Relaxed surfaces of La2Ni2O5 (C2/c)

Miller indices refer to the conventional cell with roughly a = 7.9 Å, b = 8.0 Å, c = 7.6 Å, beta = 96.0°. A slab's termination, or an adsorbate's site, needn't be the most stable one. Unless it was free, the lattice is the bulk crystal's, which may come from another functional.

A (011) slab (12 La, 12 Ni and 30 O atoms), relaxed in r2SCAN:
54
Lattice="7.8121 0 0 -0.5428 10.7765 0 0 0 23.4296" pbc="T T F"
O -0.198 10.195 7.886
O 4.237 1.066 8.15
O 0.1 4.69 8.238
La 2.207 0.335 8.887
La 6.318 0.367 8.91
Ni -0.055 8.559 8.919
O 2.061 8.62 8.923
O 5.67 8.153 9.029
Ni 0.237 3.068 9.15
Ni 3.82 8.214 9.102
Ni 4.139 2.77 9.156
O 2.092 3.164 9.16
La 2.01 5.559 9.18
La 6.082 5.647 9.155
O 6.19 2.949 9.336
O 4.128 4.614 9.928
O 0.42 1.477 10.106
O 0.183 6.756 10.254
O 3.647 7.228 10.611
O -0.092 9.425 10.61
O 3.966 1.796 10.86
O 6.01 0.212 11.355
Ni 0.271 0.19 11.715
Ni 4.177 0.19 11.715
La 6.036 2.783 11.743
O 1.838 5.291 11.708
Ni 0 5.578 11.715
Ni 3.906 5.578 11.715
O 5.974 5.866 11.722
La 1.776 8.374 11.687
La 5.772 8.379 11.675
La 2.04 2.778 11.754
O 2.345 0.169 12.074
O 3.846 9.36 12.569
O 0.092 1.732 12.82
O 4.166 3.929 12.818
O -0.183 4.401 13.175
O -0.42 9.68 13.324
O 3.684 6.543 13.502
O 1.622 8.208 14.094
La 5.803 5.598 14.249
Ni 3.992 2.943 14.328
La 1.731 5.51 14.275
O 5.72 7.993 14.27
Ni -0.237 8.089 14.28
Ni 3.674 8.387 14.274
O 2.142 3.004 14.401
La 2.037 0.013 14.519
La 6.148 0.045 14.542
O 5.751 2.537 14.507
Ni 0.055 2.598 14.511
O -0.1 6.467 15.191
O 3.575 10.091 15.28
O 0.198 0.962 15.544

A (011) slab with OH added as an adsorbate (1 H, 12 La, 12 Ni and 31 O atoms, net moment 0.8 μB), relaxed in r2SCAN with the first 33 atoms held:
56
Lattice="7.8121 0 0 -0.5428 10.7765 0 0 0 23.4296" pbc="T T F"
O -0.198 10.195 6.636
O 4.237 1.066 6.9
O 0.1 4.69 6.988
La 2.207 0.335 7.637
La 6.318 0.367 7.66
Ni -0.055 8.559 7.669
O 2.061 8.62 7.673
O 5.67 8.153 7.779
Ni 4.139 2.77 7.906
Ni 0.237 3.068 7.9
O 2.092 3.164 7.91
La 2.01 5.559 7.93
La 6.082 5.647 7.905
Ni 3.82 8.214 7.852
O 6.19 2.949 8.086
O 4.128 4.614 8.678
O 0.42 1.477 8.856
O 0.183 6.756 9.004
O 3.647 7.228 9.361
O -0.092 9.425 9.36
O 3.966 1.796 9.61
O 6.01 0.212 10.105
La 1.776 8.374 10.437
La 5.772 8.379 10.425
Ni 0.271 0.19 10.465
Ni 4.177 0.19 10.465
La 2.04 2.778 10.504
La 6.036 2.783 10.493
O 1.838 5.291 10.458
Ni 0 5.578 10.465
Ni 3.906 5.578 10.465
O 5.974 5.866 10.472
O 2.345 0.169 10.824
O 3.834 9.352 11.329
O 0.103 1.722 11.557
O 4.143 3.925 11.61
O -0.162 4.396 11.884
O -0.464 9.709 12.139
O 3.675 6.537 12.226
O 1.636 8.219 12.829
O 5.709 7.899 12.923
La 1.738 5.475 13.011
La 5.803 5.465 12.972
Ni 3.711 8.272 12.985
O 5.835 2.649 13.086
Ni 3.964 2.842 13.112
O 2.091 3.076 13.058
Ni -0.258 8.096 13.061
Ni 0.121 2.599 13.24
La 2.095 0.024 13.324
La 6.094 0.189 13.368
O -0.115 6.444 13.914
O 3.66 9.747 14.025
O 0.222 0.962 14.308
O 3.852 1.564 14.442
H 3.683 2.001 15.282

A (011) slab with OH added as an adsorbate (1 H, 12 La, 12 Ni and 31 O atoms, net moment 0.5 μB), relaxed in r2SCAN with the first 33 atoms held:
56
Lattice="7.8121 0 0 -0.5428 10.7765 0 0 0 23.4296" pbc="T T F"
O -0.198 10.195 6.636
O 4.237 1.066 6.9
O 0.1 4.69 6.988
La 2.207 0.335 7.637
La 6.318 0.367 7.66
Ni -0.055 8.559 7.669
O 2.061 8.62 7.673
O 5.67 8.153 7.779
Ni 4.139 2.77 7.906
Ni 0.237 3.068 7.9
O 2.092 3.164 7.91
La 2.01 5.559 7.93
La 6.082 5.647 7.905
Ni 3.82 8.214 7.852
O 6.19 2.949 8.086
O 4.128 4.614 8.678
O 0.42 1.477 8.856
O 0.183 6.756 9.004
O 3.647 7.228 9.361
O -0.092 9.425 9.36
O 3.966 1.796 9.61
O 6.01 0.212 10.105
La 1.776 8.374 10.437
La 5.772 8.379 10.425
Ni 0.271 0.19 10.465
Ni 4.177 0.19 10.465
La 2.04 2.778 10.504
La 6.036 2.783 10.493
O 1.838 5.291 10.458
Ni 0 5.578 10.465
Ni 3.906 5.578 10.465
O 5.974 5.866 10.472
O 2.345 0.169 10.824
O 3.846 9.394 11.389
O 0.095 1.739 11.54
O 4.173 3.952 11.596
O -0.208 4.409 11.948
O 3.667 6.625 12.042
O -0.375 9.692 12.093
O 1.587 8.177 12.838
O 5.77 8.032 12.936
Ni 3.99 2.894 13.058
O 2.145 2.951 13.126
La 1.808 5.553 13.115
La 5.699 5.633 13.082
Ni -0.225 8.114 13.092
O 5.738 2.466 13.229
Ni 0.041 2.596 13.232
Ni 3.657 8.24 13.159
La 2.062 0.047 13.27
La 6.12 0.009 13.285
O -0.126 6.491 13.955
O 3.568 9.982 14.088
O 0.193 0.939 14.258
O 3.682 6.557 14.54
H 3.669 6.819 15.464

A (011) slab (12 La, 12 Ni and 30 O atoms, net moment 2 μB), relaxed in r2SCAN with the first 33 atoms held:
54
Lattice="7.8121 0 0 -0.5428 10.7765 0 0 0 23.4296" pbc="T T F"
O -0.198 10.195 6.636
O 4.237 1.066 6.9
O 0.1 4.69 6.988
La 2.207 0.335 7.637
La 6.318 0.367 7.66
Ni -0.055 8.559 7.669
O 2.061 8.62 7.673
O 5.67 8.153 7.779
Ni 4.139 2.77 7.906
Ni 0.237 3.068 7.9
O 2.092 3.164 7.91
La 2.01 5.559 7.93
La 6.082 5.647 7.905
Ni 3.82 8.214 7.852
O 6.19 2.949 8.086
O 4.128 4.614 8.678
O 0.42 1.477 8.856
O 0.183 6.756 9.004
O 3.647 7.228 9.361
O -0.092 9.425 9.36
O 3.966 1.796 9.61
O 6.01 0.212 10.105
La 1.776 8.374 10.437
La 5.772 8.379 10.425
Ni 0.271 0.19 10.465
Ni 4.177 0.19 10.465
La 2.04 2.778 10.504
La 6.036 2.783 10.493
O 1.838 5.291 10.458
Ni 0 5.578 10.465
Ni 3.906 5.578 10.465
O 5.974 5.866 10.472
O 2.345 0.169 10.824
O 3.846 9.364 11.335
O 0.096 1.725 11.576
O 4.138 3.942 11.598
O -0.169 4.385 11.907
O -0.416 9.655 12.068
O 3.683 6.536 12.265
O 1.62 8.171 12.846
La 1.732 5.498 13.005
La 5.797 5.563 12.971
O 5.72 7.975 13.022
Ni -0.24 8.061 13.027
Ni 3.676 8.362 13.029
Ni 3.967 2.8 13.151
O 2.141 2.91 13.206
La 6.145 0.003 13.305
Ni 0.095 2.528 13.293
O 5.747 2.508 13.256
La 1.496 10.735 13.281
O -0.1 6.434 13.928
O 3.574 10.058 14.051
O 0.199 0.893 14.319

A (011) slab (12 La, 12 Ni and 30 O atoms), relaxed in HSE06+D4 with the first 33 atoms held:
54
Lattice="7.8121 0 0 -0.5428 10.7765 0 0 0 23.4296" pbc="T T F"
O -0.198 10.195 6.636
O 4.237 1.066 6.9
O 0.1 4.69 6.988
La 2.207 0.335 7.637
La 6.318 0.367 7.66
Ni -0.055 8.559 7.669
O 2.061 8.62 7.673
O 5.67 8.153 7.779
Ni 4.139 2.77 7.906
Ni 0.237 3.068 7.9
O 2.092 3.164 7.91
La 2.01 5.559 7.93
La 6.082 5.647 7.905
Ni 3.82 8.214 7.852
O 6.19 2.949 8.086
O 4.128 4.614 8.678
O 0.42 1.477 8.856
O 0.183 6.756 9.004
O 3.647 7.228 9.361
O -0.092 9.425 9.36
O 3.966 1.796 9.61
O 6.01 0.212 10.105
La 1.776 8.374 10.437
La 5.772 8.379 10.425
Ni 0.271 0.19 10.465
Ni 4.177 0.19 10.465
La 2.04 2.778 10.504
La 6.036 2.783 10.493
O 1.838 5.291 10.458
Ni 0 5.578 10.465
Ni 3.906 5.578 10.465
O 5.974 5.866 10.472
O 2.345 0.169 10.824
O 3.837 9.337 11.282
O 0.106 1.762 11.539
O 4.163 3.88 11.585
O -0.188 4.401 11.895
O -0.421 9.646 12.064
O 3.678 6.491 12.318
O 1.611 8.192 12.822
La 1.719 5.489 12.994
La 5.798 5.582 12.951
O 5.731 7.959 12.957
Ni -0.241 8.063 13.013
Ni 3.679 8.36 13.007
Ni 3.976 2.886 13.104
O 5.729 2.445 13.194
O 2.139 3.027 13.174
La 1.487 10.709 13.237
La 6.16 0.022 13.254
Ni 0.097 2.545 13.257
O -0.11 6.431 13.899
O 3.587 10.099 13.987
O 0.215 0.882 14.265

A (011) slab with OH added as an adsorbate (1 H, 12 La, 12 Ni and 31 O atoms, net moment 1 μB), relaxed in HSE06+D4 with the first 33 atoms held:
56
Lattice="7.8121 0 0 -0.5428 10.7765 0 0 0 23.4296" pbc="T T F"
O -0.198 10.195 6.636
O 4.237 1.066 6.9
O 0.1 4.69 6.988
La 2.207 0.335 7.637
La 6.318 0.367 7.66
Ni -0.055 8.559 7.669
O 2.061 8.62 7.673
O 5.67 8.153 7.779
Ni 4.139 2.77 7.906
Ni 0.237 3.068 7.9
O 2.092 3.164 7.91
La 2.01 5.559 7.93
La 6.082 5.647 7.905
Ni 3.82 8.214 7.852
O 6.19 2.949 8.086
O 4.128 4.614 8.678
O 0.42 1.477 8.856
O 0.183 6.756 9.004
O 3.647 7.228 9.361
O -0.092 9.425 9.36
O 3.966 1.796 9.61
O 6.01 0.212 10.105
La 1.776 8.374 10.437
La 5.772 8.379 10.425
Ni 0.271 0.19 10.465
Ni 4.177 0.19 10.465
La 2.04 2.778 10.504
La 6.036 2.783 10.493
O 1.838 5.291 10.458
Ni 0 5.578 10.465
Ni 3.906 5.578 10.465
O 5.974 5.866 10.472
O 2.345 0.169 10.824
O 3.832 9.324 11.3
O 0.115 1.752 11.531
O 4.161 3.922 11.629
O -0.181 4.403 11.865
O -0.46 9.658 12.127
O 3.657 6.519 12.262
O 1.692 8.235 12.837
La 5.789 5.464 12.931
O 5.65 7.889 12.938
O 5.819 2.555 13.047
La 1.724 5.437 12.979
Ni 3.704 8.234 12.958
Ni 3.962 2.809 13.099
O 2.09 3.097 13.062
Ni -0.265 8.064 13.066
Ni 0.126 2.561 13.235
La 6.122 0.157 13.313
La 1.553 10.755 13.277
O -0.121 6.395 13.874
O 3.685 9.697 13.959
O 0.233 0.888 14.271
O 3.818 1.501 14.398
H 3.562 1.897 15.231

A (001) slab (16 La, 16 Ni and 40 O atoms, net moment 2 μB), relaxed in r2SCAN with the first 28 atoms held:
72
Lattice="5.5033 0 0 -0.0829 11.0063 0 0 0 30.7684" pbc="T T F"
O 4.392 1.48 12.04
O 4.35 6.983 12.04
O 3.999 4.398 12.2
O 3.957 9.901 12.2
La 5.432 2.907 13.749
La 5.391 8.41 13.749
La 2.715 0.142 13.755
O 2.342 2.553 13.752
La 2.674 5.645 13.755
O 2.301 8.056 13.752
O 4.175 4.223 15.304
O 4.133 9.726 15.304
O 1.254 4.594 15.464
O 1.213 10.097 15.464
Ni 5.311 0.191 15.623
Ni 2.538 2.943 15.623
Ni 5.269 5.694 15.623
Ni 2.497 8.446 15.623
O 3.822 1.292 15.782
O 3.781 6.795 15.782
O 0.902 1.662 15.942
O 0.86 7.166 15.942
La 2.403 0.241 17.491
La 5.148 2.978 17.497
O 2.734 3.333 17.494
La 2.362 5.744 17.491
La 5.106 8.481 17.497
O 2.693 8.836 17.494
Ni 0.409 5.463 8.124
O 4.648 9.181 8.056
Ni 5.226 10.868 8.099
Ni 2.537 2.327 8.24
Ni 3.227 7.841 8.216
O 1.231 3.852 8.316
O 4.131 1.203 8.432
O 1.561 6.838 8.426
O 1.292 0.871 8.589
O 4.391 6.34 8.665
O 2.733 8.586 9.917
La 0.065 2.521 9.978
O 3.15 2.974 9.951
La 0.157 8.079 9.974
La 2.728 5.313 10.05
La 2.799 10.92 10.116
O 1.472 1.125 11.599
O 1.441 6.593 11.597
O 1.072 4.016 11.747
O 1.045 9.552 11.831
Ni 0.011 0.008 11.915
Ni 2.743 2.771 11.878
Ni -0.038 5.5 11.894
Ni 2.689 8.263 11.869
O 1.2 7.05 19.145
O 1.155 1.504 19.157
O 0.672 4.328 19.167
O 0.618 9.925 19.164
Ni 5.108 0.458 19.341
Ni 2.376 3.188 19.443
Ni 2.356 8.734 19.436
O 4.077 2.005 19.569
O 4.034 7.595 19.571
O 3.501 10.425 19.648
O 3.452 4.887 19.671
Ni 5.117 5.96 19.662
La 5.243 3.368 21.131
La 2.261 6.237 21.133
La 2.234 0.625 21.195
La 5.152 9.025 21.174
O 2.032 2.973 21.498
O 2.033 8.619 21.484
O -0.021 5.741 21.617
O 0.076 0.192 21.844

A (101) slab (20 La, 20 Ni and 50 O atoms), relaxed in r2SCAN:
90
Lattice="7.7535 0 0 0 11.217 0 0 0 28.6714" pbc="T T F"
O 3.949 6.606 8.174
O 0.017 10.233 8.448
O 2.039 3.095 8.821
O 5.92 2.32 8.856
Ni 3.986 2.742 8.953
Ni 0.124 2.736 9.092
La 2.274 5.544 9.22
La 5.904 5.896 9.202
Ni 3.954 8.272 9.209
Ni 0.146 8.533 9.237
La 2.021 11.103 9.249
La 5.957 0.021 9.27
O 1.979 8.764 9.281
O 6.034 8.296 9.414
O 4.289 4.338 9.965
O 0.376 6.862 10.036
O 4.101 10.04 10.038
O 7.517 4.207 10.243
O 3.723 1.478 10.372
O 0.41 1.352 10.462
O 3.752 7.225 10.909
La 5.853 2.938 11.532
Ni 0.047 0.027 11.741
O 5.99 0.436 11.717
La 2.148 2.768 11.692
O 2.112 5.208 11.747
Ni 0.09 5.572 11.656
O 1.854 10.8 11.695
Ni 3.917 11.182 11.682
Ni 3.953 5.63 11.844
O 5.807 5.95 11.785
La 1.916 8.378 11.771
La 5.845 8.378 11.848
O 4.187 4.066 12.832
O 0.34 7.033 12.921
O 7.498 9.934 13.016
O 3.589 1.231 13.099
O 4.204 9.678 13.094
O 7.487 4.13 13.161
O 1.827 3.023 14.24
Ni 0 2.699 14.336
Ni 3.877 2.699 14.336
La 1.922 5.405 14.344
La 5.802 5.459 14.325
O 5.692 7.864 14.319
Ni 0 8.308 14.336
Ni 3.877 8.308 14.336
La 1.952 11.156 14.346
La 5.831 11.211 14.328
O 5.926 2.375 14.432
O 2.061 8.751 14.352
O 0.266 1.268 15.51
O 4.165 4.167 15.572
O 3.55 6.937 15.577
O 0.255 6.681 15.655
O 3.566 1.332 15.84
O 7.414 9.582 15.751
La 1.909 8.237 16.824
Ni 3.801 10.985 16.827
O 5.641 0.19 16.924
Ni 7.707 5.371 16.93
La 5.837 8.238 16.9
O 1.947 10.665 16.887
La 5.606 2.63 16.98
O 1.763 4.963 16.955
Ni 3.836 5.433 16.99
O 5.9 5.815 16.976
Ni 7.663 11.043 17.015
La 1.901 2.46 17.139
O 4.002 9.391 17.762
O 7.344 4.046 18.209
O 4.031 3.92 18.3
O 0.236 1.191 18.428
O 3.652 6.575 18.634
O 7.378 9.753 18.636
O 3.464 1.06 18.706
O 1.72 8.319 19.257
La 1.797 5.377 19.401
La 5.733 5.512 19.423
O 5.775 7.852 19.39
Ni 7.607 8.082 19.434
Ni 3.799 8.343 19.462
La 1.849 10.719 19.47
La 5.479 11.072 19.451
Ni 7.629 2.662 19.579
Ni 3.767 2.656 19.718
O 1.834 3.078 19.815
O 5.715 2.303 19.85
O 7.736 6.383 20.223
O 3.804 10.009 20.497

A (011) slab (16 La, 16 Ni and 40 O atoms, net moment 4 μB), relaxed in r2SCAN:
72
Lattice="7.8121 0 0 -0.5428 10.7765 0 0 0 28.5018" pbc="T T F"
O 0.114 3.576 9.095
O 3.854 7.401 9.051
O 4.1 1.839 9.376
O -0.172 8.99 9.374
Ni 0.029 5.273 9.993
La 1.982 8.287 10.021
La 1.899 2.748 10.233
La 5.928 3.066 10.188
O 5.908 5.604 10.208
Ni 3.803 5.738 10.15
La 5.666 8.029 10.176
Ni 3.979 0.319 10.26
O 1.792 5.906 10.268
Ni -0.216 10.589 10.384
O 2.189 0.281 10.613
O 7.481 1.488 11.146
O 4.062 9.611 11.156
O 3.717 4.009 11.347
O -0.003 4.441 11.78
O 3.976 6.673 11.836
O 7.268 9.757 12.085
O 1.58 8.185 12.439
La 1.897 5.597 12.722
O 1.989 2.58 12.763
Ni -0.06 2.719 12.827
Ni 3.84 2.803 12.804
O 5.689 2.919 12.867
La 5.852 5.477 12.859
Ni -0.239 8.173 12.94
Ni 3.631 8.2 12.926
La 5.913 0.059 13.025
La 2.012 0.068 13.074
O 5.732 8.168 13.302
O 0.049 6.616 13.925
O 3.371 9.774 14.004
O 0.002 1.115 14.2
O 3.904 1.675 14.302
O -0.008 3.792 14.498
O 3.314 6.95 14.577
O 5.443 5.398 15.2
La 1.894 2.722 15.428
La 5.805 2.73 15.477
Ni -0.268 5.366 15.576
Ni 3.602 5.393 15.562
La 5.323 8.089 15.643
O 5.487 10.647 15.635
Ni 3.966 0.07 15.675
O 1.917 0.209 15.739
Ni -0.477 10.762 15.698
La 1.467 7.968 15.779
O 1.784 5.38 16.063
O 3.908 3.809 16.417
O 7.199 6.893 16.666
O 3.366 9.125 16.722
O -0.353 9.557 17.155
O 7.113 3.955 17.346
O 4.238 1.301 17.356
O 1.717 2.509 17.889
Ni 3.579 2.977 18.118
Ni -0.073 2.471 18.242
O 1.571 7.66 18.234
La 2.007 0.042 18.269
La 5.51 5.537 18.326
O 5.267 7.962 18.293
La 5.247 10.5 18.314
Ni 7.373 7.827 18.352
La 1.381 5.278 18.481
Ni 3.334 8.292 18.509
O 7.618 0.95 19.126
O 3.536 4.576 19.127
O 3.249 9.99 19.407
O 7.321 6.165 19.451

A (021) slab (12 La, 12 Ni and 30 O atoms), relaxed in r2SCAN with the first 22 atoms held:
54
Lattice="7.8121 0 0 3.3632 8.4289 0 0 0 25.8752" pbc="T T F"
O 3.894 3.988 11.171
O 5.981 0.264 11.262
Ni 0 0 11.426
Ni 3.906 0 11.426
O 5.195 8.165 11.591
O 7.281 4.441 11.682
La 5.462 5.844 12.355
La 9.348 5.839 12.352
O 3.77 1.471 12.655
O 1.56 3.304 12.837
Ni 3.635 3.323 13.148
Ni 7.541 3.323 13.148
O 7.529 7.198 13.11
O 10.916 7.877 13.185
O 5.709 3.341 13.458
O 3.499 5.175 13.64
La 1.808 0.802 13.94
La 5.733 0.807 13.943
O 7.8 2.205 14.613
O 5.438 6.91 14.705
Ni 3.363 6.646 14.869
Ni 7.269 6.646 14.869
O 2.022 1.365 7.629
Ni 3.808 1.467 8.021
O 5.662 1.419 8.136
Ni 8.061 1.785 8.099
O 3.491 6.439 8.402
La 5.393 7.587 8.987
La 9.471 7.651 8.974
O 7.716 3.267 9.191
O 0.25 0.606 9.68
O 5.506 5.256 9.688
O 3.618 1.289 9.817
Ni 7.539 5.067 9.815
Ni 3.651 5.202 9.774
O 9.602 5.195 10.073
O 7.487 6.97 10.068
La 5.688 2.653 10.336
La 1.849 2.706 10.525
O 9.099 6.345 15.048
O 3.539 2.648 15.143
La 1.727 3.987 15.856
La 5.586 3.968 15.891
O 10.922 8.106 16.234
O 5.529 1.375 16.337
O 1.832 1.26 16.462
Ni 3.667 1.399 16.521
Ni 7.616 1.605 16.484
O 7.015 6.071 16.601
O 3.695 5.356 16.656
O 7.618 3.428 17.007
La 5.191 7.418 17.194
La 8.893 7.475 17.242
O 3.75 0.173 17.933
